Relaxed structures from a DFT study of a vacancy of O next to interstitial H in ZrO2 (P21/c); on the O site with 3 Zr at 2.05 to 2.16 Å

They can include metastable forms, forms that only their symmetry keeps from distorting, and reference structures, such as a clean host or a free molecule. Many lattices were held, and may come from another functional. Learned potentials proposed many of the starting structures, and made any amorphous part.

A supercell with the defect (1 H, 95 O and 48 Zr atoms, charge +1), relaxed in r2SCAN:
144
Lattice="-4.2917 -10.4497 -5.2508 4.2917 -10.4497 5.2508 -11.1685 5.2249 5.2802" pbc="T T T"
Zr -3.389 -10.232 -3.729
O -4.959 -9.103 -2.742
O -4.484 -11.788 -2.504
O -4.465 -6.551 -2.501
H -2.576 -4.341 -1.855
O -2.619 -14.776 -1.831
O -7.767 -9.554 -1.83
O -2.609 -9.534 -1.834
Zr -6.056 -10.675 -1.518
Zr -6.061 -5.453 -1.505
Zr -3.814 -13.278 -1.098
Zr -8.975 -8.061 -1.089
Zr -3.816 -8.055 -1.099
O -2.099 -17.4 -0.799
O -7.259 -12.156 -0.78
O -2.099 -12.16 -0.784
O -12.414 -6.936 -0.772
O -7.258 -6.94 -0.787
O -2.129 -6.864 -0.779
O -0.233 -19.632 -0.124
O -5.376 -14.402 -0.109
O -0.243 -14.412 -0.117
O -10.549 -9.178 -0.098
O -5.386 -9.18 -0.117
O -0.238 -9.176 -0.12
O -5.4 -3.953 -0.106
O -0.244 -3.97 -0.132
O -10.548 -3.946 -0.099
O -4.916 -11.722 0.127
O -10.071 -6.497 0.138
O -4.922 -6.499 0.128
O -3.016 -3.58 0.709
O -3.026 -13.965 0.804
O -8.202 -8.743 0.807
O -3.041 -8.735 0.787
O -13.36 -3.501 0.826
O -8.208 -3.512 0.815
Zr -1.341 -18.076 1.105
Zr -6.488 -12.842 1.118
Zr -1.328 -12.837 1.107
Zr -11.645 -7.62 1.128
Zr -6.493 -7.623 1.119
Zr -1.338 -7.612 1.111
Zr -11.646 -2.396 1.125
Zr -6.506 -2.401 1.126
Zr -1.331 -2.41 1.095
Zr -4.242 -15.453 1.53
Zr 0.893 -15.496 1.478
Zr -9.403 -10.233 1.545
Zr -4.253 -10.228 1.523
Zr 0.903 -10.227 1.524
Zr -9.405 -5.014 1.54
Zr -4.251 -5.015 1.532
Zr 0.91 -5.005 1.525
Zr -4.249 0.221 1.539
O -2.512 -16.559 1.835
O -2.54 -11.348 1.832
O -7.689 -6.128 1.848
O -7.692 -0.897 1.846
O -2.543 -0.926 1.816
O -7.694 -11.356 1.858
O -12.845 -6.121 1.858
O -2.545 -6.141 1.856
O -5.81 -14.333 2.522
O -10.977 -9.111 2.532
O -5.824 -9.108 2.518
O -0.67 -9.095 2.513
O -10.97 -3.886 2.528
O -5.819 -3.888 2.521
O -0.666 -3.879 2.503
O -5.821 1.343 2.525
O -0.534 -14.324 2.554
O -0.21 -11.77 2.749
O -0.192 -6.559 2.747
O -5.339 -17.013 2.759
O -10.503 -11.799 2.766
O -5.346 -11.787 2.76
O -10.503 -6.572 2.772
O -5.346 -6.565 2.759
O -10.497 -1.353 2.774
O -5.352 -1.341 2.752
O -8.625 -14.769 3.437
O -3.458 -14.761 3.427
O 1.663 -9.571 3.437
O -3.481 -9.537 3.42
O -8.632 -4.344 3.446
O -3.461 -4.298 3.402
O -8.642 0.894 3.441
O -8.641 -9.554 3.456
Zr -6.915 -15.894 3.747
Zr -12.079 -10.671 3.745
Zr -6.92 -10.666 3.75
Zr -1.786 -10.652 3.73
Zr -1.765 -5.442 3.738
Zr -6.921 -0.218 3.75
Zr -6.917 -5.453 3.751
Zr -12.073 -5.44 3.756
Zr -11.992 -0.261 3.769
Zr -9.829 -13.289 4.165
Zr -4.68 -13.277 4.16
Zr 0.422 -13.218 4.183
Zr -9.837 -8.055 4.178
Zr 0.471 -8.056 4.153
Zr -4.682 -8.049 4.162
Zr -9.814 -2.855 4.177
Zr -4.679 -2.83 4.16
Zr -9.829 2.397 4.169
O 2.2 -12.232 4.398
O -2.964 -12.158 4.474
O -8.132 -12.147 4.501
O -8.119 -6.957 4.482
O -2.97 -6.926 4.477
O -8.113 -1.723 4.473
O -1.097 -9.191 5.147
O -6.248 -3.955 5.15
O -6.251 -9.174 5.153
O -10.93 -11.723 5.392
O -5.782 -11.719 5.394
O -0.606 -11.746 5.367
O -10.929 -6.497 5.404
O -5.778 -6.497 5.389
O -0.619 -6.5 5.38
O -10.919 -1.281 5.392
O -5.775 -1.27 5.388
O -10.951 3.948 5.396
O -9.084 -8.734 6.128
O -3.905 -8.737 6.058
O 1.241 -8.733 6.058
O -9.063 -3.509 6.078
O -3.901 -3.522 6.051
O -9.076 1.723 6.073
Zr -7.354 -7.62 6.383
Zr -2.193 -7.613 6.371
Zr -7.343 -2.396 6.376
Zr -5.103 -10.222 6.783
Zr -5.106 -5.008 6.788
O -8.544 -6.107 7.095
O -3.395 -6.128 7.105
O -8.548 -0.896 7.101
O -8.555 -11.316 7.158
O -6.7 -9.122 7.786
O -6.683 -3.894 7.78
O -6.209 -6.574 8.015
Zr -7.782 -5.445 8.997
